Relaxed structures from a DFT study of the etch step (*Si)(*SiH)2SiH + CF3(g) → (*Si)(*SiH)2Si• + CHF3(g) (CF3• taking H) on Si(110), with one H on each top Si atom

They can include metastable forms, forms that only their symmetry keeps from distorting, and reference structures, such as a clean host or a free molecule. Many lattices were held, and may come from another functional. Learned potentials proposed many of the starting structures, and made any amorphous part.

A slab (1 C, 3 F, 24 H and 60 Si atoms, net moment 1 μB), relaxed in r2SCAN+rVV10 with the first 24 atoms held:
88
Lattice="11.531 0 0 0 10.8715 0 0 0 27.5" pbc="T T F"
H 0 0.874 6
H 3.844 0.874 6
H 7.687 0.874 6
H 1.922 3.203 6
H 5.766 3.203 6
H 9.609 3.203 6
H 0 6.309 6
H 3.844 6.309 6
H 7.687 6.309 6
H 1.922 8.639 6
H 5.766 8.639 6
H 9.609 8.639 6
Si 0 0 7.214
Si 3.844 0 7.214
Si 7.687 0 7.214
Si 1.922 4.077 7.214
Si 5.766 4.077 7.214
Si 9.609 4.077 7.214
Si 0 5.436 7.214
Si 3.844 5.436 7.214
Si 7.687 5.436 7.214
Si 1.922 9.513 7.214
Si 5.766 9.513 7.214
Si 9.609 9.513 7.214
Si -0.001 1.36 9.126
Si 3.843 1.36 9.126
Si 7.687 1.361 9.124
Si 1.921 2.717 9.126
Si 5.765 2.717 9.124
Si 9.609 2.718 9.126
Si 0 6.796 9.125
Si 3.843 6.796 9.125
Si 7.687 6.796 9.126
Si 1.921 8.154 9.126
Si 5.765 8.153 9.125
Si 9.609 8.153 9.126
Si -0.001 0 11.043
Si 3.844 -0.001 11.043
Si 1.922 4.078 11.043
Si 5.765 4.079 11.039
Si 9.61 4.079 11.041
Si 0.001 5.436 11.043
Si 3.843 5.437 11.042
Si 7.687 5.436 11.044
Si 1.921 9.514 11.043
Si 5.766 9.512 11.044
Si 9.609 9.512 11.043
Si 7.687 10.87 11.038
Si 0 1.36 12.96
Si 3.844 1.359 12.96
Si 7.687 1.361 12.952
Si 1.922 2.718 12.959
Si 5.765 2.717 12.954
Si 9.609 2.718 12.957
Si 0.001 6.796 12.961
Si 3.843 6.797 12.96
Si 7.687 6.79 12.967
Si 1.921 8.156 12.961
Si 5.767 8.152 12.963
Si 9.609 8.151 12.961
Si 1.921 4.085 14.868
Si 5.76 4.083 14.861
Si 9.611 4.083 14.867
Si 0 5.427 14.868
Si 3.841 5.427 14.866
Si 7.686 5.42 14.878
Si 1.922 9.524 14.87
Si 5.765 9.523 14.87
Si 9.612 9.521 14.868
Si 0 10.865 14.869
Si 3.844 10.865 14.87
Si 7.689 10.859 14.855
H 3.847 0.866 16.084
H 7.693 0.873 16.062
H 11.527 0.866 16.083
H 1.922 3.214 16.083
H 5.74 3.198 16.065
H 9.626 3.201 16.074
H 3.846 6.296 16.082
H 7.684 6.293 16.091
H 11.529 6.297 16.083
H 1.921 8.652 16.084
H 5.77 8.654 16.086
H 9.607 8.653 16.084
C 7.639 2.492 18.021
F 7.604 3.8 18.217
F 6.535 1.916 18.465
F 8.711 1.958 18.578

A slab (1 C, 3 F, 24 H and 60 Si atoms, net moment 1 μB), relaxed in r2SCAN+rVV10 with the first 24 atoms held:
88
Lattice="11.531 0 0 0 10.8715 0 0 0 27.5" pbc="T T F"
H 0 0.874 6
H 3.844 0.874 6
H 7.687 0.874 6
H 1.922 3.203 6
H 5.766 3.203 6
H 9.609 3.203 6
H 0 6.309 6
H 3.844 6.309 6
H 7.687 6.309 6
H 1.922 8.639 6
H 5.766 8.639 6
H 9.609 8.639 6
Si 0 0 7.214
Si 3.844 0 7.214
Si 7.687 0 7.214
Si 1.922 4.077 7.214
Si 5.766 4.077 7.214
Si 9.609 4.077 7.214
Si 0 5.436 7.214
Si 3.844 5.436 7.214
Si 7.687 5.436 7.214
Si 1.922 9.513 7.214
Si 5.766 9.513 7.214
Si 9.609 9.513 7.214
Si 0 1.359 9.126
Si 3.844 1.36 9.124
Si 7.687 1.36 9.126
Si 1.922 2.718 9.126
Si 5.766 2.717 9.124
Si 9.61 2.717 9.126
Si 0 6.796 9.125
Si 3.844 6.796 9.126
Si 7.688 6.796 9.126
Si 1.922 8.153 9.126
Si 5.766 8.153 9.125
Si 9.61 8.154 9.126
Si 0.001 -0.001 11.043
Si 7.687 -0.001 11.043
Si 1.921 4.079 11.041
Si 5.766 4.079 11.041
Si 9.609 4.078 11.042
Si -0.001 5.436 11.042
Si 3.844 5.436 11.044
Si 7.688 5.437 11.043
Si 1.922 9.512 11.043
Si 5.765 9.512 11.044
Si 9.609 9.514 11.043
Si 3.844 10.87 11.039
Si 0 1.36 12.959
Si 3.844 1.36 12.953
Si 7.687 1.359 12.96
Si 1.922 2.718 12.957
Si 5.766 2.717 12.957
Si 9.609 2.718 12.959
Si -0.001 6.796 12.96
Si 3.844 6.791 12.966
Si 7.687 6.796 12.961
Si 1.922 8.151 12.961
Si 5.764 8.153 12.964
Si 9.609 8.155 12.962
Si 1.92 4.083 14.867
Si 5.768 4.083 14.865
Si 9.61 4.084 14.868
Si 0 5.427 14.868
Si 3.844 5.422 14.878
Si 7.689 5.426 14.868
Si 1.92 9.521 14.868
Si 5.766 9.523 14.87
Si 9.61 9.524 14.87
Si 0 10.865 14.868
Si 3.842 10.86 14.857
Si 7.687 10.865 14.871
H 0.004 0.866 16.082
H 3.839 0.874 16.065
H 7.684 0.866 16.084
H 1.906 3.201 16.074
H 5.781 3.201 16.071
H 9.61 3.213 16.083
H 0.001 6.298 16.083
H 3.845 6.295 16.09
H 7.686 6.296 16.083
H 1.924 8.653 16.085
H 5.761 8.655 16.086
H 9.611 8.652 16.084
C 3.889 2.504 18.04
F 3.871 3.809 18.257
F 5.02 1.968 18.467
F 2.845 1.917 18.599

A slab (1 C, 3 F, 24 H and 60 Si atoms, net moment 1 μB), relaxed in r2SCAN+rVV10 with the first 24 atoms held:
88
Lattice="11.531 0 0 0 10.8715 0 0 0 27.5" pbc="T T F"
H 0 0.874 6
H 3.844 0.874 6
H 7.687 0.874 6
H 1.922 3.203 6
H 5.766 3.203 6
H 9.609 3.203 6
H 0 6.309 6
H 3.844 6.309 6
H 7.687 6.309 6
H 1.922 8.639 6
H 5.766 8.639 6
H 9.609 8.639 6
Si 0 0 7.214
Si 3.844 0 7.214
Si 7.687 0 7.214
Si 1.922 4.077 7.214
Si 5.766 4.077 7.214
Si 9.609 4.077 7.214
Si 0 5.436 7.214
Si 3.844 5.436 7.214
Si 7.687 5.436 7.214
Si 1.922 9.513 7.214
Si 5.766 9.513 7.214
Si 9.609 9.513 7.214
Si 0 1.362 9.124
Si 3.844 1.361 9.124
Si 7.687 1.36 9.125
Si 1.922 2.719 9.127
Si 5.765 2.717 9.121
Si 9.608 2.718 9.127
Si 0 6.796 9.125
Si 3.844 6.795 9.128
Si 7.687 6.795 9.128
Si 1.921 8.153 9.126
Si 5.766 8.153 9.127
Si 9.609 8.153 9.126
Si 0 0.003 11.041
Si 3.844 0 11.039
Si 7.686 0 11.041
Si 1.921 4.08 11.043
Si 5.765 4.078 11.037
Si 9.609 4.079 11.043
Si 3.844 5.436 11.048
Si 7.686 5.436 11.049
Si 11.53 5.437 11.042
Si 1.92 9.516 11.04
Si 5.765 9.512 11.046
Si 9.61 9.516 11.041
Si 0 1.361 12.96
Si 3.84 1.359 12.954
Si 7.69 1.359 12.958
Si 1.921 2.72 12.96
Si 5.765 2.711 12.957
Si 9.609 2.72 12.961
Si 3.84 6.799 12.965
Si 7.689 6.8 12.965
Si 11.529 6.798 12.959
Si 1.917 8.157 12.957
Si 5.764 8.155 12.971
Si 9.611 8.16 12.96
Si 5.766 4.128 14.803
Si 1.918 4.083 14.872
Si 9.613 4.083 14.872
Si 0 5.43 14.868
Si 3.837 5.426 14.88
Si 7.694 5.426 14.88
Si 1.917 9.521 14.867
Si 5.764 9.529 14.877
Si 9.61 9.524 14.871
Si -0.001 10.867 14.87
Si 3.836 10.863 14.86
Si 7.689 10.866 14.867
H 0.002 0.868 16.083
H 3.817 0.873 16.066
H 7.695 0.877 16.075
H 1.914 3.211 16.085
H 9.617 3.211 16.085
H 0 6.302 16.081
H 3.854 6.296 16.094
H 7.677 6.296 16.094
H 1.922 8.648 16.08
H 5.762 8.662 16.094
H 9.608 8.651 16.083
H 5.644 2.01 17.113
C 5.636 2.047 18.207
F 5.482 3.309 18.631
F 4.629 1.311 18.698
F 6.785 1.572 18.705

A slab (1 C, 3 F, 24 H and 60 Si atoms, net moment 1 μB), relaxed in r2SCAN+rVV10 with the first 24 atoms held:
88
Lattice="11.531 0 0 0 10.8715 0 0 0 27.5" pbc="T T F"
H 0 0.874 6
H 3.844 0.874 6
H 7.687 0.874 6
H 1.922 3.203 6
H 5.766 3.203 6
H 9.609 3.203 6
H 0 6.309 6
H 3.844 6.309 6
H 7.687 6.309 6
H 1.922 8.639 6
H 5.766 8.639 6
H 9.609 8.639 6
Si 0 0 7.214
Si 3.844 0 7.214
Si 7.687 0 7.214
Si 1.922 4.077 7.214
Si 5.766 4.077 7.214
Si 9.609 4.077 7.214
Si 0 5.436 7.214
Si 3.844 5.436 7.214
Si 7.687 5.436 7.214
Si 1.922 9.513 7.214
Si 5.766 9.513 7.214
Si 9.609 9.513 7.214
Si -0.001 1.36 9.126
Si 3.843 1.36 9.125
Si 7.687 1.36 9.125
Si 1.921 2.718 9.127
Si 5.765 2.717 9.124
Si 9.609 2.718 9.126
Si 0 6.795 9.125
Si 3.843 6.796 9.126
Si 7.687 6.795 9.126
Si 1.921 8.153 9.126
Si 5.765 8.153 9.125
Si 9.609 8.152 9.126
Si 11.53 0 11.043
Si 1.921 4.078 11.043
Si 5.764 4.078 11.041
Si 9.608 4.078 11.043
Si 3.843 5.436 11.043
Si 7.686 5.436 11.044
Si 11.53 5.435 11.043
Si 1.92 9.513 11.042
Si 5.764 9.513 11.043
Si 9.608 9.513 11.042
Si 3.842 10.87 11.039
Si 7.686 10.87 11.039
Si 3.841 1.358 12.956
Si 7.685 1.359 12.956
Si 11.528 1.36 12.96
Si 1.919 2.717 12.959
Si 5.762 2.716 12.957
Si 9.606 2.717 12.959
Si 3.842 6.796 12.961
Si 7.683 6.797 12.961
Si 11.528 6.794 12.961
Si 1.919 8.152 12.96
Si 5.763 8.158 12.965
Si 9.607 8.152 12.96
Si 1.919 4.084 14.869
Si 5.762 4.088 14.861
Si 9.605 4.083 14.869
Si 3.839 5.427 14.868
Si 7.685 5.427 14.869
Si 11.527 5.424 14.869
Si 1.916 9.52 14.867
Si 5.762 9.525 14.876
Si 9.607 9.52 14.868
Si 3.836 10.863 14.863
Si 7.687 10.863 14.863
Si 11.527 10.863 14.868
H 3.821 0.876 16.068
H 7.705 0.878 16.066
H 11.527 0.862 16.083
H 1.921 3.212 16.083
H 5.762 3.21 16.073
H 9.603 3.211 16.083
H 3.841 6.297 16.084
H 7.682 6.296 16.084
H 11.528 6.296 16.083
H 5.761 8.65 16.086
H 1.919 8.651 16.083
H 9.604 8.65 16.083
C 5.765 1.461 18.038
F 5.812 0.141 18.122
F 4.674 1.934 18.612
F 6.85 2.007 18.558

A slab (23 H and 60 Si atoms, net moment 1 μB), relaxed in r2SCAN+rVV10 with the first 24 atoms held:
83
Lattice="11.531 0 0 0 10.8715 0 0 0 27.5" pbc="T T F"
H 0 0.874 6
H 3.844 0.874 6
H 7.687 0.874 6
H 1.922 3.203 6
H 5.766 3.203 6
H 9.609 3.203 6
H 0 6.309 6
H 3.844 6.309 6
H 7.687 6.309 6
H 1.922 8.639 6
H 5.766 8.639 6
H 9.609 8.639 6
Si 0 0 7.214
Si 3.844 0 7.214
Si 7.687 0 7.214
Si 1.922 4.077 7.214
Si 5.766 4.077 7.214
Si 9.609 4.077 7.214
Si 0 5.436 7.214
Si 3.844 5.436 7.214
Si 7.687 5.436 7.214
Si 1.922 9.513 7.214
Si 5.766 9.513 7.214
Si 9.609 9.513 7.214
Si 0 1.362 9.124
Si 3.844 1.36 9.125
Si 7.687 1.36 9.125
Si 1.922 2.718 9.126
Si 5.766 2.717 9.121
Si 9.609 2.718 9.126
Si 0 6.796 9.125
Si 3.843 6.795 9.127
Si 7.686 6.795 9.127
Si 1.922 8.153 9.126
Si 5.765 8.152 9.126
Si 9.609 8.153 9.126
Si 0 0.003 11.041
Si 3.845 0 11.042
Si 7.686 0 11.041
Si 1.921 4.079 11.043
Si 5.765 4.076 11.039
Si 9.609 4.079 11.042
Si 0 5.437 11.042
Si 3.844 5.435 11.046
Si 7.686 5.434 11.046
Si 1.921 9.517 11.04
Si 5.765 9.511 11.044
Si 9.61 9.516 11.039
Si 0 1.361 12.959
Si 3.842 1.358 12.96
Si 7.689 1.358 12.959
Si 1.922 2.718 12.959
Si 5.765 2.712 12.962
Si 9.609 2.719 12.959
Si 0 6.8 12.957
Si 3.84 6.798 12.961
Si 7.69 6.799 12.961
Si 1.919 8.159 12.958
Si 5.765 8.151 12.966
Si 9.611 8.159 12.958
Si 5.765 4.121 14.815
Si 1.917 4.085 14.868
Si 9.612 4.085 14.868
Si -0.001 5.431 14.863
Si 3.839 5.425 14.875
Si 7.691 5.425 14.875
Si 1.921 9.524 14.868
Si 5.766 9.524 14.87
Si 9.61 9.525 14.868
Si 0 10.866 14.868
Si 3.844 10.865 14.869
Si 7.687 10.865 14.868
H 0 0.867 16.081
H 3.846 0.87 16.08
H 7.684 0.87 16.079
H 1.91 3.215 16.082
H 9.618 3.214 16.082
H -0.001 6.301 16.078
H 3.847 6.297 16.088
H 7.682 6.297 16.088
H 1.919 8.65 16.08
H 5.766 8.653 16.085
H 9.612 8.65 16.08
